Relaxed structures: F-43m ZnS(110) on I-4 BAsO4(100)

3 cells of ZnS(110) on 2 of BAsO4(100), with [1-1-2] along [001]; the film is strained by +3.5% and −4.4% in the plane and +0.3% along its normal. The learned potential PET-MAD placed the film on the substrate, for up to three pairs of terminations. DFT then relaxed up to 6 Å on each side of the interface, with the rest of the substrate held and the rest of the film rigid, and the same atoms of each slab alone.

The interface (18 As, 18 B, 72 O, 30 S and 30 Zn atoms), relaxed in r2SCAN+rVV10:
168
Lattice="0 6.8046 0 -8.8945 0 0 0 0 53.76" pbc="T T F"
O -5.938 4.058 7.194
O -1.49 4.058 7.194
O -7.971 5.933 7.886
O -3.524 5.933 7.886
As -6.614 4.945 8.333
As -2.167 4.945 8.333
B -8.757 6.535 8.829
B -4.31 6.535 8.829
O -5.6 6.198 9.078
O -1.153 6.198 9.078
O -8.195 0.785 9.538
O -3.748 0.785 9.538
O -7.348 4.258 9.733
O -2.9 4.258 9.733
O -5.695 2.603 10.015
O -1.248 2.603 10.015
B -6.681 3.441 10.717
B -2.234 3.441 10.717
As -4.477 1.728 10.766
As -0.03 1.728 10.766
O -7.686 2.638 11.449
O -3.239 2.638 11.449
O -5.947 4.206 11.742
O -1.5 4.206 11.742
O -5.18 0.8 11.983
O -0.732 0.8 11.983
O -7.902 6.006 12.249
O -3.455 6.006 12.249
B -4.447 0 12.976
B 0 0 12.976
As -6.671 5.103 12.976
As -2.224 5.103 12.976
O -5.439 6.006 13.709
O -0.992 6.006 13.709
O -8.161 0.798 13.967
O -3.714 0.798 13.967
O -7.404 4.2 14.207
O -2.957 4.2 14.207
O -5.679 2.604 14.466
O -1.232 2.604 14.466
As -4.447 1.701 15.199
As 0 1.701 15.199
B -6.671 3.402 15.199
B -2.224 3.402 15.199
O -7.663 2.604 15.933
O -3.216 2.604 15.933
O -5.937 4.2 16.191
O -1.49 4.2 16.191
O -5.181 0.798 16.431
O -0.734 0.798 16.431
O -7.902 6.006 16.689
O -3.455 6.006 16.689
B -4.447 0 17.423
B 0 0 17.423
As -6.671 5.103 17.423
As -2.224 5.103 17.423
O -5.439 6.006 18.156
O -0.992 6.006 18.156
O -8.161 0.798 18.415
O -3.714 0.798 18.415
O -7.404 4.2 18.654
O -2.957 4.2 18.654
O -5.679 2.604 18.913
O -1.232 2.604 18.913
As -4.447 1.701 19.646
As 0 1.701 19.646
B -6.671 3.402 19.646
B -2.224 3.402 19.646
O -7.663 2.604 20.38
O -3.216 2.604 20.38
O -5.937 4.2 20.638
O -1.49 4.2 20.638
O -5.181 0.798 20.878
O -0.734 0.798 20.878
O -7.902 6.006 21.136
O -3.455 6.006 21.136
B -4.447 0.004 21.858
As -6.671 5.108 21.865
As -2.222 5.102 21.873
B 0 6.802 21.865
O -5.435 6.01 22.587
O -0.995 6.01 22.594
O -3.708 0.839 22.82
O -8.159 0.794 22.866
O -7.431 4.228 23.079
O -2.904 4.218 23.142
O -5.656 2.713 23.332
O -1.201 2.606 23.494
As -4.437 1.788 24.005
As -8.815 1.709 24.116
B -6.658 3.513 24.127
B -2.21 3.428 24.192
O -7.611 2.621 24.819
O -3.24 2.614 24.844
O -6.005 4.363 25.042
O -5.177 0.789 25.17
O -1.565 4.212 25.237
O -0.56 0.746 25.378
O -3.192 6.322 25.561
B -4.513 6.582 25.826
O -7.699 6.048 25.96
B -0.054 6.495 26.134
As -2.327 5.099 26.487
As -6.554 4.841 26.652
O -5.176 5.903 26.782
O -0.945 5.966 27.054
O -6.715 3.3 27.268
O -3.192 4.431 27.686
S -3.68 0.949 28.842
S -0.669 3.159 28.896
S -6.639 5.489 29.083
Zn -7.34 3.278 29.186
Zn -4.272 5.574 29.16
Zn -1.541 1.181 29.416
Zn -4.259 2.01 30.808
Zn -1.315 4.25 30.813
S -6.553 2.058 30.933
S -3.615 4.268 30.933
S -0.694 6.533 30.938
Zn -7.319 6.705 30.96
S -3.625 0.913 32.792
Zn -1.331 0.942 32.839
Zn -7.246 3.226 32.825
S -0.649 3.176 32.799
S -6.576 5.465 32.791
Zn -4.265 5.47 32.807
S -6.576 2.041 34.709
Zn -4.282 2.063 34.709
S -3.611 4.309 34.709
Zn -1.317 4.332 34.709
Zn -7.247 6.6 34.709
S -0.646 6.578 34.709
S -3.611 0.907 36.613
Zn -1.317 0.929 36.613
Zn -7.247 3.198 36.613
S -0.646 3.175 36.613
S -6.576 5.444 36.613
Zn -4.282 5.466 36.613
S -6.576 2.041 38.517
Zn -4.282 2.063 38.517
S -3.611 4.309 38.517
Zn -1.317 4.332 38.517
Zn -7.247 6.6 38.517
S -0.646 6.578 38.517
S -3.611 0.907 40.421
Zn -1.317 0.929 40.421
Zn -7.247 3.198 40.421
S -0.646 3.175 40.421
S -6.576 5.444 40.421
Zn -4.282 5.466 40.421
S -6.584 2.057 42.344
Zn -4.282 2.075 42.294
S -3.619 4.325 42.344
Zn -1.317 4.344 42.294
Zn -7.246 6.612 42.294
S -0.654 6.593 42.344
S -3.611 0.906 44.202
S -0.647 3.174 44.202
S -6.576 5.442 44.202
Zn -1.315 0.917 44.312
Zn -7.245 3.185 44.312
Zn -4.28 5.453 44.312
Zn -7.427 0.133 45.677
Zn -4.462 2.401 45.677
Zn -1.498 4.669 45.677
S -6.604 2.13 46.258
S -3.64 4.398 46.258
S -0.675 6.666 46.258

The strained slab of F-43m ZnS(110) alone (30 S and 30 Zn atoms), relaxed in r2SCAN+rVV10:
60
Lattice="0 6.8046 0 -8.8945 0 0 0 0 30.72" pbc="T T F"
S -3.573 1.184 6.657
S -0.608 3.452 6.657
S -6.538 5.72 6.657
Zn -1.427 1.45 7.236
Zn -7.357 3.718 7.236
Zn -4.392 5.987 7.236
Zn -4.204 2.245 8.609
Zn -1.239 4.513 8.608
Zn -7.168 6.781 8.608
S -6.5 2.231 8.722
S -3.535 4.499 8.721
S -0.57 6.767 8.721
S -3.541 1.117 10.581
Zn -1.237 1.137 10.629
Zn -7.167 3.406 10.629
S -0.576 3.385 10.581
S -6.506 5.654 10.581
Zn -4.202 5.674 10.629
S -6.494 2.231 12.504
Zn -4.2 2.253 12.504
S -3.529 4.499 12.504
Zn -1.235 4.521 12.504
Zn -7.165 6.79 12.504
S -0.564 6.767 12.504
S -3.529 1.097 14.408
Zn -1.235 1.119 14.408
Zn -7.165 3.387 14.408
S -0.564 3.365 14.408
S -6.494 5.633 14.408
Zn -4.2 5.656 14.408
S -6.494 2.231 16.312
Zn -4.2 2.253 16.312
S -3.529 4.499 16.312
Zn -1.235 4.521 16.312
Zn -7.165 6.79 16.312
S -0.564 6.767 16.312
S -3.529 1.097 18.216
Zn -1.235 1.119 18.216
Zn -7.165 3.387 18.216
S -0.564 3.365 18.216
S -6.494 5.633 18.216
Zn -4.2 5.656 18.216
S -6.502 2.247 20.139
Zn -4.199 2.265 20.09
S -3.537 4.515 20.139
Zn -1.234 4.534 20.09
Zn -7.164 6.802 20.09
S -0.572 6.783 20.139
S -3.529 1.095 21.997
S -0.564 3.364 21.997
S -6.494 5.632 21.997
Zn -1.233 1.107 22.107
Zn -7.162 3.375 22.107
Zn -4.198 5.643 22.107
Zn -7.345 0.323 23.472
Zn -4.38 2.591 23.472
Zn -1.415 4.859 23.472
S -0.592 0.051 24.053
S -6.522 2.32 24.053
S -3.557 4.588 24.053
